Relaxed structures: P63/mmc Nb2AlC(0001) on Fm-3m Cu(110)

10 cells of Nb2AlC(0001) on 9 of Cu(110), with [14-50] along [3-3-2]; the film is strained by +2.4% and −4.6% in the plane and +1.2% along its normal. The learned potential PET-MAD placed the film on the substrate, for up to three pairs of terminations. DFT then relaxed up to 6 Å on each side of the interface, with the rest of the substrate held and the rest of the film rigid, and the same atoms of each slab alone.

The interface (20 Al, 20 C, 90 Cu and 40 Nb atoms), relaxed in r2SCAN+rVV10:
170
Lattice="7.5718 3.5694 0 -7.5718 7.1388 0 0 0 38.4" pbc="T T F"
Cu -1.258 1.783 6.719
Cu 1.266 1.783 6.719
Cu -3.782 5.352 6.719
Cu -1.258 5.352 6.719
Cu 1.265 5.352 6.719
Cu 3.789 5.352 6.719
Cu -3.782 8.921 6.719
Cu -1.258 8.921 6.719
Cu 1.265 8.921 6.719
Cu -2.52 3.568 7.854
Cu 0.004 3.568 7.854
Cu 2.528 3.568 7.854
Cu 5.052 3.568 7.854
Cu -7.568 7.137 7.854
Cu -5.044 7.137 7.854
Cu -2.52 7.137 7.854
Cu 0.004 7.137 7.854
Cu 2.528 7.137 7.854
Cu -1.257 1.785 9.152
Cu 1.267 1.785 9.152
Cu -3.781 5.354 9.152
Cu -1.257 5.354 9.152
Cu 1.267 5.354 9.152
Cu 3.791 5.354 9.152
Cu -3.781 8.924 9.152
Cu -1.257 8.924 9.152
Cu 1.267 8.924 9.152
Cu 0.001 0 10.387
Cu -2.523 3.569 10.387
Cu 0.001 3.569 10.387
Cu 2.525 3.569 10.387
Cu 5.049 3.569 10.387
Cu -5.047 7.139 10.387
Cu -2.523 7.139 10.387
Cu 0.001 7.139 10.387
Cu 2.525 7.139 10.387
Cu -1.262 1.785 11.625
Cu 1.262 1.785 11.625
Cu 3.786 1.785 11.625
Cu -3.786 5.354 11.625
Cu -1.262 5.354 11.625
Cu 1.262 5.354 11.625
Cu 3.786 5.354 11.625
Cu -1.262 8.924 11.625
Cu 1.262 8.924 11.625
Cu 2.52 7.134 12.847
Cu -0.008 0.025 12.889
Cu 2.526 3.529 12.947
Cu -2.515 3.566 12.875
Cu 0.009 3.552 12.901
Cu 5.044 3.558 12.885
Cu -2.529 7.146 12.898
Cu -0.002 7.14 12.873
Cu -5.047 7.167 12.907
Cu -3.791 5.337 14.109
Cu 1.275 5.343 14.14
Cu 3.783 5.343 14.079
Cu -1.229 5.353 14.126
Cu -1.297 8.929 14.149
Cu 1.24 8.933 14.077
Cu -1.256 1.797 14.181
Cu 1.273 1.773 14.244
Cu -3.793 8.917 14.266
Cu 2.515 7.153 15.285
Cu 0.054 3.596 15.424
Cu 5.03 3.608 15.376
Cu -2.406 3.676 15.362
Cu -2.567 7.025 15.395
Cu -5.03 7.082 15.432
Cu -0.12 7.133 15.352
Cu -0.029 10.657 15.4
Cu 2.531 3.554 15.613
Cu 3.936 5.581 16.434
Cu 1.186 8.769 16.489
Cu 1.163 5.534 16.615
Cu -1.641 8.846 16.648
Cu -1.085 1.853 16.743
Cu -3.774 5.253 16.667
Cu 1.303 1.549 16.815
Cu -1.248 5.352 16.958
Cu 3.483 2.023 17.666
Cu 0.488 3.525 17.834
Cu 5.072 3.856 17.783
Cu 2.522 7.154 17.849
Cu -0.196 10.297 17.805
Cu -2.42 3.486 17.918
Cu -5.328 6.722 17.882
Cu -2.836 7.1 17.868
Cu -0.131 7.339 17.883
Cu 2.74 4.45 17.985
Nb 0.022 1.04 19.867
Nb -3.771 4.656 19.915
Nb 4.506 5.311 19.921
Nb 1.459 5.981 19.916
Nb 0.811 8.862 19.905
Nb -2.22 9.528 19.876
Nb 2.259 3.11 19.989
Nb -0.78 3.89 19.989
Nb -1.48 6.71 20.019
Nb -4.459 7.485 20.044
C -1.291 2.195 21.139
C 4.047 3.614 21.136
C 3.24 6.5 21.13
C -0.498 10.063 21.129
C 1.734 1.472 21.211
C 0.993 4.331 21.204
C -2.045 5.059 21.234
C -5.058 5.784 21.206
C 0.258 7.206 21.211
C -2.738 7.922 21.249
Nb -2.575 3.372 22.435
Nb 5.776 4.095 22.411
Nb 2.75 4.811 22.439
Nb -6.351 6.96 22.44
Nb 1.998 7.665 22.441
Nb 3.514 1.981 22.479
Nb 0.453 2.664 22.454
Nb -0.271 5.526 22.483
Nb -3.307 6.245 22.488
Nb -1.015 8.411 22.457
Al -0.076 1.001 24.716
Al 2.195 3.143 24.716
Al -0.833 3.856 24.716
Al -3.862 4.57 24.716
Al 4.467 5.284 24.716
Al 1.438 5.998 24.716
Al -1.59 6.712 24.716
Al -4.619 7.426 24.716
Al 0.681 8.854 24.716
Al -2.348 9.567 24.716
Nb 3.458 1.953 26.972
Nb 0.429 2.667 26.972
Nb -2.6 3.381 26.972
Nb 5.729 4.094 26.972
Nb 2.7 4.808 26.972
Nb -0.328 5.522 26.972
Nb -3.357 6.236 26.972
Nb -6.386 6.95 26.972
Nb 1.943 7.664 26.972
Nb -1.086 8.378 26.972
C 1.702 1.479 28.241
C -1.327 2.193 28.241
C 3.973 3.621 28.241
C 0.944 4.335 28.241
C -2.084 5.049 28.241
C -5.113 5.762 28.241
C 3.216 6.476 28.241
C 0.187 7.19 28.241
C -2.841 7.904 28.241
C -0.57 10.046 28.241
Nb -0.051 1.006 29.494
Nb 2.221 3.148 29.494
Nb -0.808 3.861 29.494
Nb -3.837 4.575 29.494
Nb 4.492 5.289 29.494
Nb 1.464 6.003 29.494
Nb -1.565 6.717 29.494
Nb -4.594 7.431 29.494
Nb 0.706 8.859 29.494
Nb -2.322 9.572 29.494
Al 3.523 1.969 31.735
Al 0.495 2.683 31.735
Al -2.534 3.397 31.735
Al 5.795 4.111 31.735
Al 2.766 4.825 31.735
Al -0.262 5.538 31.735
Al -3.291 6.252 31.735
Al -6.32 6.966 31.735
Al 2.009 7.68 31.735
Al -1.02 8.394 31.735

The strained slab of P63/mmc Nb2AlC(0001) alone (20 Al, 20 C and 40 Nb atoms), relaxed in r2SCAN+rVV10:
80
Lattice="7.5718 3.5694 0 -7.5718 7.1388 0 0 0 25.6" pbc="T T F"
Nb 0.045 1.003 6.908
Nb 2.317 3.145 6.908
Nb -0.712 3.858 6.908
Nb -3.741 4.572 6.908
Nb 4.588 5.286 6.908
Nb 1.56 6 6.908
Nb -1.469 6.714 6.908
Nb -4.498 7.428 6.908
Nb 0.802 8.856 6.908
Nb -2.226 9.57 6.908
C 1.798 1.478 8.122
C -1.231 2.192 8.122
C 4.069 3.62 8.122
C 1.04 4.334 8.122
C -1.988 5.048 8.122
C -5.017 5.761 8.122
C 3.312 6.476 8.122
C 0.283 7.189 8.122
C -2.746 7.903 8.122
C -0.474 10.045 8.122
Nb 3.547 1.953 9.394
Nb 0.519 2.667 9.394
Nb -2.51 3.381 9.394
Nb 5.819 4.095 9.394
Nb 2.79 4.809 9.393
Nb -0.238 5.522 9.394
Nb -3.267 6.236 9.394
Nb -6.296 6.95 9.394
Nb 2.033 7.664 9.394
Nb -0.996 8.378 9.394
Al -0.037 0.99 11.654
Al 2.234 3.132 11.654
Al -0.794 3.846 11.654
Al -3.823 4.559 11.654
Al 4.506 5.273 11.654
Al 1.477 5.987 11.654
Al -1.552 6.701 11.654
Al -4.58 7.415 11.654
Al 0.72 8.843 11.654
Al -2.309 9.557 11.654
Nb 3.496 1.942 13.91
Nb 0.468 2.656 13.91
Nb -2.561 3.37 13.91
Nb 5.768 4.084 13.91
Nb 2.739 4.798 13.91
Nb -0.29 5.511 13.91
Nb -3.318 6.225 13.91
Nb -6.347 6.939 13.91
Nb 1.982 7.653 13.91
Nb -1.047 8.367 13.91
C 1.741 1.468 15.179
C -1.288 2.182 15.179
C 4.012 3.61 15.179
C 0.983 4.324 15.179
C -2.045 5.038 15.179
C -5.074 5.752 15.179
C 3.255 6.465 15.179
C 0.226 7.179 15.179
C -2.803 7.893 15.179
C -0.531 10.035 15.179
Nb -0.012 0.995 16.432
Nb 2.26 3.137 16.432
Nb -0.769 3.851 16.432
Nb -3.798 4.565 16.432
Nb 4.531 5.278 16.432
Nb 1.503 5.992 16.432
Nb -1.526 6.706 16.432
Nb -4.555 7.42 16.432
Nb 0.745 8.848 16.432
Nb -2.283 9.562 16.432
Al 3.562 1.958 18.674
Al 0.534 2.672 18.674
Al -2.495 3.386 18.674
Al 5.834 4.1 18.674
Al 2.805 4.814 18.674
Al -0.224 5.528 18.674
Al -3.252 6.242 18.674
Al -6.281 6.955 18.674
Al 2.048 7.669 18.674
Al -0.981 8.383 18.674

The interface (20 Al, 20 C, 90 Cu and 40 Nb atoms), relaxed in r2SCAN+rVV10:
170
Lattice="7.5718 3.5694 0 -7.5718 7.1388 0 0 0 38.4" pbc="T T F"
Cu -1.258 1.783 6.932
Cu 1.266 1.783 6.932
Cu -3.782 5.352 6.932
Cu -1.258 5.352 6.932
Cu 1.265 5.352 6.932
Cu 3.789 5.352 6.932
Cu -3.782 8.921 6.932
Cu -1.258 8.921 6.932
Cu 1.265 8.921 6.932
Cu -2.52 3.568 8.068
Cu 0.004 3.568 8.068
Cu 2.528 3.568 8.068
Cu 5.052 3.568 8.068
Cu -7.568 7.137 8.068
Cu -5.044 7.137 8.068
Cu -2.52 7.137 8.068
Cu 0.004 7.137 8.068
Cu 2.528 7.137 8.068
Cu -1.257 1.785 9.365
Cu 1.267 1.785 9.365
Cu -3.781 5.354 9.365
Cu -1.257 5.354 9.365
Cu 1.267 5.354 9.365
Cu 3.791 5.354 9.365
Cu -3.781 8.924 9.365
Cu -1.257 8.924 9.365
Cu 1.267 8.924 9.365
Cu 0.001 0 10.6
Cu -2.523 3.569 10.6
Cu 0.001 3.569 10.6
Cu 2.525 3.569 10.6
Cu 5.049 3.569 10.6
Cu -5.047 7.139 10.6
Cu -2.523 7.139 10.6
Cu 0.001 7.139 10.6
Cu 2.525 7.139 10.6
Cu -1.262 1.785 11.838
Cu 1.262 1.785 11.838
Cu 3.786 1.785 11.838
Cu -3.786 5.354 11.838
Cu -1.262 5.354 11.838
Cu 1.262 5.354 11.838
Cu 3.786 5.354 11.838
Cu -1.262 8.924 11.838
Cu 1.262 8.924 11.838
Cu -2.529 3.585 13.11
Cu -0.003 3.575 13.075
Cu 2.522 3.57 13.065
Cu 5.048 3.562 13.073
Cu -5.046 7.108 13.144
Cu -2.533 7.127 13.109
Cu 0.001 7.144 13.089
Cu 2.531 7.16 13.121
Cu 0.008 10.684 13.092
Cu -1.246 1.77 14.325
Cu 1.269 1.774 14.329
Cu 3.787 5.341 14.34
Cu 1.254 5.364 14.315
Cu -3.799 8.912 14.326
Cu -1.26 8.907 14.345
Cu -1.29 5.374 14.376
Cu 1.272 8.906 14.421
Cu -3.789 5.355 14.467
Cu -0.102 3.56 15.525
Cu 2.487 3.57 15.523
Cu 5.124 3.59 15.535
Cu -2.554 3.502 15.602
Cu -0.009 7.115 15.597
Cu -7.512 7.165 15.58
Cu 2.556 7.088 15.658
Cu -2.555 7.177 15.654
Cu -5.03 7.125 15.762
Cu 3.855 1.985 16.745
Cu 1.198 1.913 16.8
Cu 1.137 5.224 16.756
Cu -1.082 8.991 16.828
Cu -1.274 1.703 16.944
Cu 3.751 5.157 16.875
Cu -1.536 5.352 16.922
Cu 1.358 8.809 16.968
Cu -3.923 5.556 17.722
Cu -2.741 3.42 18.006
Cu -0.163 3.6 17.984
Cu -0.069 6.915 18.03
Cu 5.149 3.454 18.134
Cu 2.314 6.788 18.076
Cu -7.281 7.091 18.063
Cu -2.433 7.553 18.114
Cu 2.405 3.574 18.184
Cu -4.92 7.799 18.196
Al 3.809 4.899 19.701
Al 0.813 5.194 19.663
Al -2.104 5.864 19.727
Al -0.492 8.579 19.657
Al 1.221 2.106 19.75
Al -3.444 9.052 19.8
Al -4.159 4.027 19.929
Al -5.497 6.326 19.865
Al -1.421 3.189 19.986
Al 6.594 4.083 19.967
Nb 2.046 4.098 21.99
Nb 1.277 6.996 21.953
Nb -1.798 7.698 22.022
Nb -0.253 1.967 22.132
Nb 5.017 3.398 22.072
Nb -0.981 4.851 22.075
Nb -4.028 5.551 22.097
Nb 4.326 6.244 22.11
Nb -4.838 8.377 22.072
Nb 0.458 9.819 22.069
C 3.282 2.915 23.322
C 0.296 3.654 23.323
C -2.736 4.359 23.341
C 2.528 5.78 23.264
C -0.465 6.523 23.274
C -3.512 7.219 23.328
C 1.783 8.626 23.299
C -1.264 9.343 23.327
C 1.018 0.766 23.363
C 5.573 5.053 23.372
Nb 1.555 2.45 24.592
Nb -1.472 3.168 24.613
Nb 6.846 3.86 24.616
Nb 3.806 4.591 24.59
Nb 0.811 5.322 24.553
Nb -2.218 6.028 24.584
Nb -5.262 6.714 24.596
Nb 3.064 7.439 24.583
Nb 0.045 8.154 24.568
Nb -2.998 8.87 24.586
Al -0.159 1.984 26.843
Al 5.141 3.412 26.843
Al 2.113 4.125 26.843
Al -0.916 4.839 26.843
Al -3.945 5.553 26.843
Al 4.384 6.267 26.843
Al 1.356 6.981 26.843
Al -1.673 7.695 26.843
Al -4.702 8.409 26.843
Al 0.598 9.836 26.843
Nb 1.587 2.457 29.091
Nb -1.442 3.171 29.091
Nb 6.887 3.885 29.091
Nb 3.859 4.599 29.091
Nb 0.83 5.312 29.091
Nb -2.199 6.026 29.091
Nb -5.228 6.74 29.091
Nb 3.101 7.454 29.091
Nb 0.073 8.168 29.091
Nb -2.956 8.882 29.091
C 1.062 0.786 30.382
C 3.334 2.928 30.382
C 0.305 3.641 30.382
C -2.724 4.355 30.382
C 5.605 5.069 30.382
C 2.576 5.783 30.382
C -0.452 6.497 30.382
C -3.481 7.211 30.382
C 1.819 8.639 30.382
C -1.209 9.352 30.382
Nb -0.221 1.972 31.567
Nb 5.08 3.399 31.567
Nb 2.051 4.113 31.567
Nb -0.978 4.827 31.567
Nb -4.006 5.541 31.567
Nb 4.323 6.255 31.567
Nb 1.294 6.969 31.567
Nb -1.735 7.683 31.567
Nb -4.764 8.396 31.567
Nb 0.537 9.824 31.567

The strained slab of P63/mmc Nb2AlC(0001) alone (20 Al, 20 C and 40 Nb atoms), relaxed in r2SCAN+rVV10:
80
Lattice="7.5718 3.5694 0 -7.5718 7.1388 0 0 0 25.6" pbc="T T F"
Al 1.447 2.414 6.945
Al -1.581 3.128 6.945
Al 6.748 3.841 6.945
Al 3.719 4.555 6.945
Al 0.69 5.269 6.945
Al -2.339 5.983 6.945
Al -5.367 6.697 6.945
Al 2.962 7.411 6.945
Al -0.067 8.125 6.945
Al -3.096 8.839 6.945
Nb -0.293 1.95 9.179
Nb 5.007 3.378 9.179
Nb 1.979 4.092 9.179
Nb -1.05 4.806 9.179
Nb -4.079 5.52 9.179
Nb 4.25 6.234 9.179
Nb 1.222 6.947 9.179
Nb -1.807 7.661 9.179
Nb -4.836 8.375 9.179
Nb 0.464 9.803 9.179
C 0.996 0.76 10.444
C 3.268 2.901 10.444
C 0.239 3.615 10.444
C -2.79 4.329 10.444
C 5.539 5.043 10.444
C 2.511 5.757 10.444
C -0.518 6.471 10.444
C -3.547 7.185 10.444
C 1.754 8.613 10.444
C -1.275 9.326 10.444
Nb 1.518 2.423 11.714
Nb -1.511 3.137 11.714
Nb 6.818 3.851 11.714
Nb 3.79 4.565 11.714
Nb 0.761 5.279 11.714
Nb -2.268 5.993 11.714
Nb -5.296 6.707 11.714
Nb 3.033 7.42 11.714
Nb 0.004 8.134 11.714
Nb -3.025 8.848 11.714
Al -0.207 1.959 13.959
Al 5.093 3.386 13.959
Al 2.064 4.1 13.959
Al -0.965 4.814 13.959
Al -3.993 5.528 13.959
Al 4.336 6.242 13.959
Al 1.307 6.956 13.959
Al -1.722 7.67 13.959
Al -4.75 8.383 13.959
Al 0.55 9.811 13.959
Nb 1.539 2.432 16.208
Nb -1.49 3.146 16.208
Nb 6.839 3.86 16.208
Nb 3.81 4.574 16.208
Nb 0.781 5.287 16.208
Nb -2.247 6.001 16.208
Nb -5.276 6.715 16.208
Nb 3.053 7.429 16.208
Nb 0.024 8.143 16.208
Nb -3.005 8.857 16.208
C 1.013 0.761 17.498
C 3.285 2.902 17.498
C 0.256 3.616 17.498
C -2.772 4.33 17.498
C 5.557 5.044 17.498
C 2.528 5.758 17.498
C -0.501 6.472 17.498
C -3.53 7.186 17.498
C 1.771 8.613 17.498
C -1.258 9.327 17.498
Nb -0.269 1.946 18.683
Nb 5.031 3.374 18.683
Nb 2.002 4.088 18.683
Nb -1.026 4.802 18.683
Nb -4.055 5.516 18.683
Nb 4.274 6.23 18.683
Nb 1.245 6.944 18.683
Nb -1.784 7.657 18.683
Nb -4.812 8.371 18.683
Nb 0.488 9.799 18.683
